Relaxed structures from a DFT study of an O vacancy holding one H in amorphous In-Ga-Zn oxide (In:Ga:Zn = 4:1:1)

They can include metastable forms and reference structures, such as a clean host or a free molecule. Learned potentials proposed many of the starting structures, and made any amorphous part.

A periodic cell (Ga12HIn48O101Zn12, charge +1), relaxed in r2SCAN:
174
Lattice="13.2307 0 0 0 13.2307 0 0 0 13.2307" pbc="T T T"
In 8.089 0.314 0.164
Ga 2.565 9.891 0.153
Ga 11.015 2.882 0.337
O 11.034 4.666 0.321
O 0.765 9.675 0.26
O 6.382 12.382 0.29
In 7.283 8.788 0.399
O 3.207 2.073 0.567
In 9.421 6.035 0.56
Ga 12.703 8.331 0.77
In 12.944 11.353 0.931
In 7.132 3.781 1.087
O 11.496 9.802 1.09
O 8.69 10.169 1.102
In 4.629 5.984 1.155
O 1.171 12.868 1.206
O 11.14 7.144 1.311
Zn 5.049 11.372 1.297
In 1.889 3.463 1.398
O 11.581 12.949 1.496
O 0.465 5.142 1.726
O 3.361 10.316 1.732
O 3.899 12.883 1.733
O 8.337 7.523 1.881
O 6.132 9.897 2.109
H 10.519 1.577 2.168
O 10.983 2.425 2.189
O 8.68 4.69 2.152
O 6.138 2.289 2.296
O 3.263 4.738 2.314
O 3.561 7.354 2.296
O 0.389 7.726 2.35
In 10.011 8.823 2.256
O 8.498 13.091 2.277
Zn 1.873 6.411 2.434
In 13.176 0.817 2.514
Ga 4.863 0.91 2.603
O 6.035 5.229 2.564
Zn 2.342 11.839 2.661
In 7.613 11.18 2.828
O 0.771 2.613 2.992
In 12.072 6.215 3.059
In 4.487 8.989 3.058
O 0.489 10.883 3.111
In 10.351 12.393 3.122
In 7.56 6.414 3.442
O 3.747 2.074 3.514
In 4.832 3.813 3.556
O 9.606 10.51 3.642
O 6.022 13.086 3.696
In 7.671 1.378 3.831
In 9.617 3.565 3.825
O 11.384 8.223 3.804
In 0.104 9.052 3.965
O 1.545 13.14 3.973
O 11.96 0.039 4.126
O 10.519 5.391 4.169
O 5.892 7.862 4.407
O 3.792 10.309 4.477
Zn 13.089 3.547 4.613
O 0.203 5.515 4.594
In 2.394 1.54 4.929
O 8.635 7.753 4.857
O 6.972 10.858 4.917
O 7.901 4.994 4.965
In 0.189 11.952 5.03
O 9.267 13.22 4.973
O 6.175 2.508 5.118
O 1.562 8.017 5.111
In 5.117 11.825 5.29
O 11.315 2.912 5.38
O 4.977 4.966 5.441
In 10.415 9.216 5.386
Zn 4.83 6.873 5.596
O 12.305 10.174 5.592
O 0.705 2.281 5.834
In 7.222 8.959 5.79
O 3.735 0.08 5.941
In 11.061 0.856 5.853
Ga 6.663 4.117 5.941
In 9.498 6.09 6.007
Ga 0.897 6.494 5.992
In 2.88 9.334 6.152
In 8.268 12.052 6.383
O 1.476 10.916 6.54
O 3.415 2.719 6.574
O 10.778 7.565 6.636
O 8.973 10.057 6.64
In 5.194 1.491 6.708
O 12.459 12.774 6.837
Zn 3.632 4.622 6.888
O 6.456 12.959 6.908
O 1.681 5.059 6.995
O 3.741 7.555 6.963
O 4.247 10.76 7.032
O 9.537 4.393 7.185
Zn 12.868 10.757 7.511
In 2.713 12.272 7.536
In 11.228 3.347 7.583
O 6.823 3.611 7.648
O 10.223 1.481 7.65
In 1.485 2.793 7.666
O 0.433 7.238 7.661
O 6.456 8.923 7.74
O 8.003 6.351 7.891
O 1.937 0.831 8.344
O 9.06 12.16 8.347
In 11.767 7.695 8.366
O 12.182 5.183 8.47
Ga 8.221 4.585 8.555
O 4.283 4.986 8.642
Zn 9.596 10.305 8.556
O 12.793 2.39 8.706
Ga 0.846 5.577 8.66
O 11.565 9.802 8.658
In 12.957 0.332 8.776
O 5.183 1.426 8.797
Ga 7.479 7.81 8.849
In 5.212 10.386 8.799
In 4.193 6.998 9.014
Zn 6.755 0.186 9.065
Ga 9.687 0.493 9.117
Zn 5.463 3.447 9.203
O 0.437 11.694 9.193
O 1.537 3.885 9.486
O 8.828 8.832 9.547
O 3.513 11.99 9.46
O 9.662 4.071 9.842
O 4.035 8.95 9.785
O 1.95 6.456 9.911
O 6.326 11.71 9.902
In 3.409 0.979 9.97
O 8.211 1.222 9.952
O 11.242 0.197 10.07
O 7.033 4.213 10.148
Ga 11.151 5.118 10.066
O 10.922 6.961 10.164
O 6.302 7.278 10.153
O 0.937 9.535 10.435
Zn 2.139 11.019 10.398
In 12.377 10.598 10.565
O 4.14 2.975 10.725
In 2.954 4.68 10.849
Ga 9.786 8.209 11.006
In 0.419 2.755 11.082
O 1.647 1.063 11.204
O 12.398 4.436 11.162
O 4.315 6.16 11.241
In 8.408 2.947 11.263
In 1.457 7.852 11.355
O 10.765 9.658 11.498
In 6.447 5.648 11.613
In 4.862 8.245 11.641
In 5.396 11.811 11.748
O 4.411 0.436 11.791
In 11.253 0.277 12.203
O 12.554 11.901 12.164
O 3.024 11.335 12.255
O 8.78 7.612 12.399
O 5.864 9.864 12.398
O 1.568 4.159 12.48
O 13.121 7.253 12.533
O 9.517 12.4 12.488
In 4.897 2.365 12.595
O 8.133 4.746 12.622
O 3.023 8.279 12.635
O 9.684 1.922 12.714
O 12.449 1.99 12.765
O 7.012 2.095 12.8
In 2.572 0.193 13.007
In 12.964 5.269 12.998
Zn 10.042 10.64 12.982
O 5.372 4.375 13.17
O 5.963 7.157 13.213

A periodic cell (Ga12HIn48O101Zn12, charge +1), relaxed in HSE06:
174
Lattice="13.2307 0 0 0 13.2307 0 0 0 13.2307" pbc="T T T"
In 8.069 0.316 0.187
O 11.007 4.682 0.238
Ga 2.577 9.908 0.16
Ga 10.979 2.898 0.29
O 0.782 9.708 0.313
O 6.379 12.372 0.258
In 7.292 8.776 0.374
O 3.194 2.089 0.564
In 9.41 6.032 0.553
Ga 12.733 8.342 0.79
In 12.922 11.373 0.921
In 7.113 3.787 1.084
O 11.512 9.797 1.089
O 8.704 10.13 1.087
In 4.641 5.994 1.158
O 1.188 12.836 1.206
O 11.152 7.131 1.32
Zn 5.07 11.415 1.332
In 1.881 3.485 1.39
O 11.608 12.982 1.562
O 0.459 5.165 1.705
O 3.394 10.326 1.731
O 3.906 12.912 1.768
O 8.344 7.522 1.88
H 10.724 1.539 2.125
O 10.905 2.486 2.13
O 8.656 4.698 2.136
O 6.148 9.911 2.105
In 10.034 8.807 2.239
O 6.111 2.323 2.316
O 3.257 4.757 2.296
O 3.583 7.374 2.281
O 8.472 13.044 2.293
Zn 1.882 6.431 2.412
O 0.394 7.736 2.373
In 0.028 0.756 2.574
O 6.025 5.248 2.572
Ga 4.847 0.943 2.65
Zn 2.349 11.815 2.672
In 7.674 11.113 2.822
O 0.715 2.617 2.912
In 12.072 6.22 3.069
In 4.513 8.999 3.052
In 10.348 12.419 3.147
O 0.505 10.882 3.155
In 7.567 6.415 3.433
O 3.722 2.118 3.535
In 4.819 3.841 3.55
O 9.643 10.505 3.618
In 7.655 1.386 3.84
In 9.61 3.54 3.765
O 11.391 8.223 3.803
O 5.992 13.144 3.753
In 0.107 9.052 3.984
O 1.565 13.136 4.007
O 10.514 5.357 4.146
O 11.978 0.024 4.153
O 5.9 7.876 4.411
O 3.828 10.297 4.49
Zn 13.104 3.533 4.58
O 0.186 5.523 4.602
O 8.636 7.752 4.851
O 6.99 10.86 4.902
In 2.449 1.513 4.981
O 7.874 5.02 4.969
O 9.289 13.205 4.982
O 6.173 2.508 5.145
O 1.55 8.028 5.147
In 0.195 11.938 5.055
In 5.143 11.823 5.3
O 11.337 2.887 5.368
O 4.959 4.962 5.44
In 10.423 9.203 5.381
Zn 4.842 6.872 5.593
O 12.309 10.161 5.605
O 0.769 2.307 5.799
In 7.239 8.964 5.78
In 11.067 0.848 5.856
Ga 6.656 4.12 5.941
O 3.761 0.07 5.968
In 9.497 6.071 5.978
Ga 0.887 6.49 6.003
In 2.894 9.341 6.152
In 8.28 12.052 6.381
O 3.433 2.695 6.626
O 10.754 7.55 6.627
O 8.989 10.064 6.616
O 1.492 10.921 6.563
In 5.22 1.482 6.725
O 12.461 12.768 6.841
Zn 3.62 4.605 6.894
O 6.471 12.947 6.903
O 1.676 5.059 7.003
O 3.769 7.577 6.966
O 4.256 10.764 7.039
O 9.547 4.409 7.191
In 11.227 3.344 7.531
Zn 12.866 10.751 7.528
In 2.732 12.272 7.546
O 10.198 1.49 7.62
In 1.478 2.775 7.665
O 6.821 3.633 7.65
O 0.397 7.21 7.669
O 6.484 8.93 7.728
O 7.998 6.346 7.895
O 9.063 12.156 8.338
O 1.93 0.817 8.354
In 11.737 7.672 8.353
O 12.168 5.154 8.467
Zn 9.595 10.291 8.545
O 12.784 2.374 8.603
Ga 8.223 4.59 8.556
O 4.263 4.988 8.65
Ga 0.822 5.553 8.664
O 11.567 9.773 8.663
In 12.946 0.333 8.767
O 5.177 1.416 8.804
Ga 7.476 7.799 8.847
In 5.219 10.359 8.789
In 4.206 6.99 9.008
Zn 6.745 0.172 9.082
Ga 9.669 0.509 9.086
Zn 5.456 3.443 9.202
O 0.388 11.698 9.227
O 1.522 3.858 9.489
O 8.825 8.815 9.543
O 3.49 11.997 9.467
O 4.057 8.929 9.772
O 8.202 1.224 9.942
O 9.633 4.091 9.862
O 1.918 6.438 9.919
O 6.285 11.695 9.901
O 11.224 0.239 10.039
In 3.403 0.975 9.981
Ga 11.148 5.097 10.061
O 6.292 7.257 10.142
O 7.015 4.204 10.159
O 10.924 6.947 10.155
Zn 2.115 11.055 10.421
O 0.937 9.555 10.491
In 12.366 10.574 10.574
O 4.126 2.974 10.732
In 2.947 4.68 10.826
Ga 9.787 8.194 10.996
In 0.449 2.768 11.133
O 12.426 4.45 11.146
O 1.658 1.071 11.229
O 4.298 6.16 11.236
In 8.379 2.947 11.259
In 1.47 7.849 11.343
O 10.744 9.656 11.481
In 6.423 5.635 11.61
In 4.865 8.239 11.634
In 5.379 11.795 11.749
O 4.412 0.438 11.796
In 11.215 0.298 12.146
O 12.467 11.889 12.173
O 3.039 11.353 12.271
O 8.794 7.605 12.399
O 5.891 9.844 12.362
O 1.563 4.171 12.481
O 9.514 12.424 12.536
In 4.882 2.372 12.595
O 8.1 4.75 12.626
O 13.162 7.269 12.558
O 3.025 8.312 12.608
O 9.654 1.932 12.674
O 12.396 1.992 12.708
O 6.992 2.092 12.825
In 2.594 0.203 13.027
In 12.948 5.29 12.988
Zn 10.048 10.648 12.97
O 5.357 4.378 13.178
O 5.96 7.155 13.201

A periodic cell (Ga12HIn48O101Zn12, charge +1), relaxed in r2SCAN:
174
Lattice="13.2307 0 0 0 13.2307 0 0 0 13.2307" pbc="T T T"
Ga 2.542 9.912 0.129
O 0.728 9.699 0.235
In 8.06 0.313 0.304
O 10.963 4.657 0.312
O 6.353 12.381 0.347
In 7.278 8.785 0.394
O 3.425 2.028 0.639
Ga 10.931 2.882 0.56
In 9.396 6.031 0.607
Ga 12.7 8.315 0.831
In 4.54 5.934 0.962
In 12.88 11.356 0.993
In 7.135 3.73 1.13
O 11.484 9.757 1.12
O 8.714 10.138 1.147
O 1.046 12.949 1.254
In 1.941 3.412 1.371
O 11.116 7.118 1.392
O 11.405 12.84 1.5
Zn 5.105 11.53 1.593
O 3.717 12.876 1.569
O 3.345 10.315 1.707
O 0.375 5.018 1.824
O 8.343 7.521 1.9
In 12.796 1.096 2.121
O 6.145 9.901 2.077
Ga 4.678 1.073 2.188
O 6.272 2.093 2.172
O 8.665 4.639 2.205
O 3.234 4.747 2.207
O 3.546 7.313 2.216
O 11.074 2.441 2.343
In 10.024 8.819 2.33
O 0.386 7.671 2.382
O 5.986 5.213 2.5
Zn 1.86 6.329 2.482
O 8.43 13.081 2.461
Zn 2.259 11.74 2.593
In 7.705 11.068 2.858
O 0.963 2.401 2.975
In 4.479 8.952 2.951
In 12.006 6.193 3.128
O 0.403 10.787 3.08
In 10.375 12.629 3.294
O 5.712 12.921 3.319
In 7.512 6.401 3.406
O 3.871 2.126 3.474
In 4.782 3.96 3.654
O 9.7 10.638 3.719
In 9.807 3.434 3.785
In 7.28 1.148 3.923
O 11.365 8.209 3.888
In 0.096 8.969 4.019
O 12.176 0.166 4.143
O 10.368 5.431 4.221
O 5.897 7.897 4.305
O 1.967 12.611 4.277
O 3.862 10.259 4.428
In 2.369 1.323 4.524
Zn 0.121 3.636 4.476
O 0.268 5.573 4.581
O 8.634 7.928 4.822
O 6.955 10.871 4.915
O 6.187 2.742 5.029
In 0.201 11.824 4.977
O 9.315 0.09 5.108
In 5.049 11.948 5.093
O 4.007 5.089 5.177
Zn 4.733 6.764 5.198
O 1.557 8.02 5.194
O 11.57 3.115 5.33
O 7.408 5.484 5.259
In 10.369 9.282 5.436
O 0.992 2.269 5.681
O 12.317 10.144 5.679
H 9.634 0.744 5.788
In 7.103 8.954 5.792
Ga 7.479 3.784 5.912
O 6.639 0.147 6.005
O 3.813 0.314 5.972
In 12.188 1.242 6.015
In 9.348 6.21 5.992
Ga 0.935 6.479 6.055
In 2.98 9.365 6.102
In 8.202 12.044 6.394
O 3.879 7.603 6.747
O 10.644 7.615 6.724
O 8.879 10.079 6.73
O 1.567 10.798 6.677
In 5.307 1.654 6.763
O 9.181 4.215 6.871
O 4.445 10.896 6.946
O 12.864 12.734 6.899
Zn 3.648 4.827 7.015
O 1.608 5.004 7.09
O 10.274 1.418 7.293
O 3.751 2.927 7.388
In 2.768 12.34 7.384
In 11.032 3.432 7.472
In 1.64 2.787 7.62
O 6.772 3.528 7.609
Zn 12.984 10.748 7.604
O 0.326 7.136 7.713
O 6.4 8.718 7.818
O 12.78 2.244 7.986
O 8.207 6.314 8.092
O 1.983 0.816 8.379
In 11.715 7.746 8.408
O 8.997 12.25 8.364
O 12.022 5.07 8.467
Ga 8.09 4.529 8.615
In 4.713 7.295 8.614
Zn 9.602 10.378 8.592
Ga 0.676 5.456 8.71
O 11.56 9.855 8.701
O 5.372 1.197 8.843
O 4.266 5.294 8.809
In 13.142 0.387 8.947
Ga 9.813 0.616 8.911
In 5.145 10.536 8.851
Ga 7.609 7.795 8.962
Zn 5.336 3.444 9.078
O 0.411 11.697 9.359
O 3.481 11.937 9.361
Zn 6.911 0.232 9.526
O 1.393 3.732 9.538
O 8.881 8.888 9.629
O 9.651 4.009 9.681
O 4.105 8.948 9.736
In 3.478 0.924 9.913
O 8.415 1.331 9.894
O 11.308 0.524 10.036
O 6.346 11.71 10.025
Ga 11.115 5.064 10.114
O 1.583 6.269 10.111
O 6.959 4.146 10.157
O 10.938 6.923 10.214
O 6.322 7.183 10.178
Zn 2.114 10.979 10.341
O 0.921 9.461 10.399
O 4.086 2.963 10.608
In 2.986 4.777 10.648
In 12.399 10.548 10.667
Ga 9.835 8.193 11.082
O 1.626 1.005 11.217
O 12.302 4.28 11.232
In 0.506 2.747 11.34
In 8.458 2.946 11.293
In 1.388 7.811 11.41
In 4.827 8.144 11.619
O 10.784 9.645 11.584
In 6.44 5.574 11.668
O 4.222 6.042 11.719
O 4.4 0.398 11.751
In 5.343 11.725 11.883
In 11.146 0.326 12.197
O 2.988 11.328 12.193
O 12.426 11.937 12.21
O 5.898 9.765 12.302
In 4.959 2.345 12.432
O 8.786 7.582 12.42
O 9.422 12.411 12.491
O 1.557 4.11 12.582
O 8.17 4.698 12.62
O 13.082 7.204 12.624
O 2.996 8.326 12.586
O 7.049 2.009 12.683
O 9.714 1.929 12.774
In 2.54 0.147 13.017
Zn 10.063 10.693 13.045
O 12.472 1.946 13.096
In 12.914 5.219 13.074
O 5.46 4.245 13.174
O 6.03 7.123 13.222

A periodic cell (Ga12HIn48O101Zn12, charge +1), relaxed in HSE06:
174
Lattice="13.2307 0 0 0 13.2307 0 0 0 13.2307" pbc="T T T"
Ga 2.524 9.953 0.143
O 10.938 4.67 0.242
In 8.103 0.331 0.269
O 0.728 9.727 0.291
O 6.412 12.372 0.327
O 3.148 2.114 0.437
In 7.286 8.823 0.391
Ga 10.977 2.887 0.475
In 9.38 6.041 0.597
Ga 12.678 8.36 0.815
In 4.514 5.992 0.87
In 12.917 11.39 1.005
In 7.13 3.749 1.105
O 11.482 9.807 1.144
O 8.699 10.165 1.146
In 1.798 3.471 1.279
O 1.095 12.964 1.281
O 11.103 7.148 1.355
Zn 5.044 11.455 1.377
O 11.488 12.863 1.551
O 0.337 5.136 1.718
O 3.348 10.389 1.711
O 3.906 12.996 1.72
O 8.318 7.547 1.894
O 3.146 4.805 2.067
O 6.136 9.958 2.104
O 6.381 2.105 2.22
O 8.624 4.707 2.182
O 3.566 7.358 2.17
In 12.843 1.088 2.253
O 11.172 2.5 2.257
In 9.996 8.839 2.305
O 5.928 5.241 2.445
Zn 1.831 6.43 2.356
O 0.362 7.739 2.376
O 8.522 13.065 2.387
Ga 4.989 0.918 2.608
Zn 2.316 11.906 2.647
O 0.912 2.53 2.924
In 7.656 11.152 2.891
In 4.482 8.983 2.954
In 12.027 6.229 3.08
O 0.467 10.846 3.132
In 10.396 12.533 3.283
In 7.484 6.383 3.366
In 4.572 4.083 3.466
O 3.987 2.144 3.57
In 9.877 3.435 3.679
O 9.642 10.617 3.721
O 6.03 13.004 3.698
In 7.748 1.408 3.784
O 11.356 8.237 3.845
In 0.072 9.03 4.012
O 12.088 0.143 4.186
O 10.423 5.398 4.152
O 5.91 7.901 4.299
O 1.89 12.876 4.26
Zn 0.067 3.616 4.449
O 3.863 10.23 4.463
O 0.234 5.562 4.557
O 8.641 7.857 4.815
In 2.588 1.45 4.868
O 6.994 10.831 5.002
In 0.252 11.885 5
O 9.162 0.054 5.146
O 4.194 5.072 5.174
O 7.473 5.377 5.166
O 1.498 8.024 5.19
In 5.122 11.783 5.247
O 6.583 2.332 5.338
O 11.511 3.095 5.331
Zn 4.761 6.803 5.261
In 10.382 9.236 5.428
O 0.863 2.217 5.646
O 12.287 10.186 5.639
H 9.536 0.686 5.815
In 7.158 8.892 5.804
In 9.389 6.142 5.91
O 3.916 0.101 6.022
In 12.121 1.223 6.028
Ga 7.425 3.792 6.04
Ga 0.901 6.455 6.025
In 2.919 9.32 6.11
In 8.244 11.953 6.518
O 10.703 7.527 6.646
O 1.536 10.815 6.636
O 3.493 2.693 6.652
In 5.315 1.512 6.795
O 3.824 7.561 6.769
O 8.92 9.978 6.752
O 9.149 4.198 6.874
Zn 3.636 4.639 6.942
O 12.835 12.734 6.915
O 1.602 4.974 7.045
O 4.325 10.737 7.008
O 6.542 12.94 7.095
O 10.239 1.405 7.288
In 10.99 3.406 7.457
In 2.749 12.274 7.46
In 1.528 2.769 7.57
Zn 12.939 10.748 7.579
O 6.668 3.761 7.696
O 0.325 7.093 7.698
O 6.386 8.655 7.784
O 12.727 2.225 8.003
O 8.274 6.343 8.097
O 1.982 0.819 8.349
O 12.006 5.049 8.432
In 11.699 7.658 8.367
O 9.269 12.156 8.361
In 4.668 7.193 8.613
Zn 9.681 10.292 8.628
Ga 8.088 4.594 8.653
O 4.202 5.167 8.745
Ga 0.692 5.435 8.683
O 11.622 9.747 8.709
In 5.141 10.492 8.85
In 13.131 0.376 8.948
Ga 9.813 0.596 8.928
O 5.212 1.439 8.874
Ga 7.587 7.786 8.95
Zn 6.825 0.208 9.104
Zn 5.392 3.465 9.239
O 0.386 11.692 9.362
O 3.489 11.959 9.404
O 1.399 3.725 9.481
O 9.625 3.99 9.672
O 4.137 8.879 9.715
O 8.834 8.876 9.662
O 8.33 1.286 9.801
O 6.339 11.724 9.934
O 11.319 0.586 10.042
In 3.41 0.963 9.969
Ga 11.086 5.046 10.073
O 1.597 6.275 10.085
O 6.293 7.13 10.143
O 6.989 4.17 10.222
O 10.906 6.902 10.182
Zn 2.089 11.081 10.43
O 0.973 9.509 10.474
O 4.039 3.001 10.698
In 2.939 4.773 10.7
In 12.414 10.507 10.676
Ga 9.828 8.177 11.074
O 1.573 1 11.166
O 12.297 4.306 11.173
In 0.489 2.763 11.308
In 8.41 2.88 11.266
In 1.433 7.815 11.385
In 4.839 8.184 11.605
O 10.781 9.628 11.57
In 6.456 5.594 11.696
O 4.203 6.072 11.728
O 4.402 0.411 11.77
In 5.476 11.82 11.8
In 11.187 0.33 12.164
O 12.409 11.903 12.217
O 5.863 9.828 12.324
O 2.936 11.41 12.267
O 8.777 7.584 12.418
In 4.89 2.345 12.526
O 1.484 4.216 12.487
O 9.472 12.433 12.494
O 8.154 4.695 12.626
O 13.092 7.281 12.588
O 3.008 8.387 12.573
O 9.703 1.936 12.741
O 7.016 2.015 12.712
O 12.467 1.952 12.963
In 12.849 5.303 12.981
Zn 10.084 10.703 13.041
In 2.548 0.196 13.057
O 5.442 4.26 13.18
O 6.03 7.177 13.184

A periodic cell (Ga12HIn48O101Zn12, charge +1), relaxed in r2SCAN:
174
Lattice="13.2307 0 0 0 13.2307 0 0 0 13.2307" pbc="T T T"
Ga 2.581 9.916 0.144
In 8.068 0.238 0.228
O 0.769 9.666 0.246
O 6.338 12.352 0.334
O 10.992 4.633 0.367
In 7.286 8.752 0.393
Ga 10.946 2.849 0.517
In 9.415 6.002 0.637
O 3.506 2.056 0.721
Ga 12.715 8.311 0.84
In 4.561 5.925 0.934
In 12.929 11.339 0.936
O 11.504 9.754 1.123
O 8.716 10.095 1.125
In 7.152 3.689 1.202
O 1.061 12.95 1.252
In 1.916 3.398 1.392
O 11.145 7.095 1.411
O 11.409 12.809 1.365
Zn 5.11 11.546 1.62
O 3.72 12.904 1.612
O 3.358 10.333 1.73
O 0.396 5.058 1.85
O 8.347 7.464 1.935
In 12.789 1.066 2.108
O 6.136 9.857 2.069
Ga 4.683 1.115 2.219
O 8.715 4.585 2.247
O 3.225 4.756 2.185
O 3.582 7.309 2.201
O 11.015 2.361 2.302
In 10.036 8.763 2.31
O 6.311 2.098 2.353
Zn 1.883 6.371 2.417
O 0.416 7.708 2.403
O 8.422 12.984 2.366
O 6.001 5.205 2.529
Zn 2.257 11.771 2.611
In 7.683 10.985 2.861
O 0.947 2.377 2.982
In 4.476 8.952 2.972
O 0.406 10.84 3.076
In 10.374 12.426 3.121
In 12.088 6.231 3.168
O 5.716 12.834 3.297
In 7.509 6.388 3.484
O 3.936 2.137 3.571
In 4.684 4.039 3.626
In 10.026 3.575 3.691
O 9.663 10.486 3.658
In 7.366 0.926 3.893
O 11.392 8.212 3.897
O 12.106 0.105 3.993
In 0.096 9.036 4.024
O 10.446 5.492 4.278
O 5.897 7.887 4.344
O 1.966 12.664 4.291
O 3.847 10.259 4.444
In 2.36 1.369 4.566
O 8.435 2.567 4.627
Zn 0.101 3.572 4.623
O 0.207 5.533 4.689
O 8.605 7.875 4.884
O 6.944 10.874 4.933
O 9.453 13.107 4.95
In 0.171 11.933 4.974
In 5.04 11.941 5.106
O 4.009 5.118 5.213
Zn 4.677 6.82 5.247
O 1.526 8.044 5.204
H 5.907 2.841 5.311
O 11.521 2.921 5.308
O 7.487 5.337 5.27
In 10.365 9.253 5.439
O 12.289 10.196 5.641
O 1.231 2.514 5.741
In 11.147 0.87 5.771
In 7.106 8.97 5.83
O 6.699 0.222 5.906
Ga 7.679 3.632 5.935
O 3.856 0.32 5.993
In 9.343 6.193 6.072
Ga 0.925 6.504 6.094
In 2.912 9.418 6.115
In 8.281 12.103 6.342
O 1.516 10.91 6.637
O 10.643 7.62 6.748
O 8.88 10.098 6.711
In 5.333 1.676 6.785
O 3.831 7.668 6.769
O 12.517 12.816 6.773
O 9.329 4.239 6.966
Zn 3.644 4.819 7.047
O 4.417 10.902 6.965
O 1.647 5.085 7.158
In 2.783 12.378 7.412
O 10.193 1.509 7.537
In 11.197 3.396 7.456
Zn 12.894 10.784 7.531
O 3.829 2.956 7.554
O 6.915 3.398 7.607
In 1.659 2.818 7.713
O 0.342 7.211 7.747
O 6.398 8.699 7.843
O 8.182 6.282 8.118
O 12.84 2.398 8.267
O 1.951 0.819 8.388
In 11.711 7.752 8.431
O 8.917 12.255 8.371
O 12.062 5.126 8.488
Ga 8.164 4.482 8.636
In 4.705 7.322 8.611
Zn 9.536 10.373 8.59
In 12.985 0.408 8.722
O 11.504 9.873 8.669
O 5.36 1.106 8.823
O 4.304 5.329 8.83
Ga 0.715 5.534 8.76
In 5.116 10.532 8.869
Ga 7.6 7.764 8.995
Ga 9.733 0.576 9.054
Zn 5.349 3.463 9.07
O 0.359 11.752 9.221
O 3.466 11.946 9.39
Zn 6.872 0.176 9.556
O 1.468 3.812 9.603
O 8.872 8.868 9.646
O 9.645 4.022 9.799
O 4.097 8.943 9.759
In 3.474 0.946 9.929
O 11.277 0.363 10.054
O 8.348 1.261 10.052
Ga 11.138 5.057 10.122
O 6.338 11.648 10.06
O 6.962 4.125 10.161
O 1.635 6.344 10.151
O 10.951 6.921 10.233
O 6.317 7.169 10.213
Zn 2.056 11.053 10.342
O 0.883 9.545 10.399
O 4.133 2.976 10.627
In 12.344 10.637 10.571
In 3.026 4.808 10.674
Ga 9.853 8.188 11.093
O 1.718 1.062 11.29
In 0.525 2.749 11.303
In 8.457 2.944 11.345
O 12.315 4.277 11.256
In 1.355 7.901 11.419
In 4.834 8.123 11.627
O 10.815 9.643 11.566
In 6.473 5.552 11.687
O 4.433 0.406 11.761
O 4.245 6.018 11.802
In 5.301 11.69 11.895
In 11.188 0.276 12.219
O 2.999 11.343 12.212
O 12.537 11.942 12.162
O 5.889 9.738 12.327
In 4.985 2.344 12.443
O 8.829 7.568 12.449
O 9.447 12.352 12.441
O 1.552 4.085 12.623
O 13.092 7.199 12.639
O 3.004 8.332 12.584
O 9.743 1.883 12.744
O 8.183 4.679 12.673
O 7.069 2.009 12.798
In 2.579 0.171 13.049
Zn 10.063 10.642 13.034
O 12.498 1.933 13.102
In 12.932 5.213 13.088
O 5.505 4.223 13.217
O 6.067 7.097 13.226
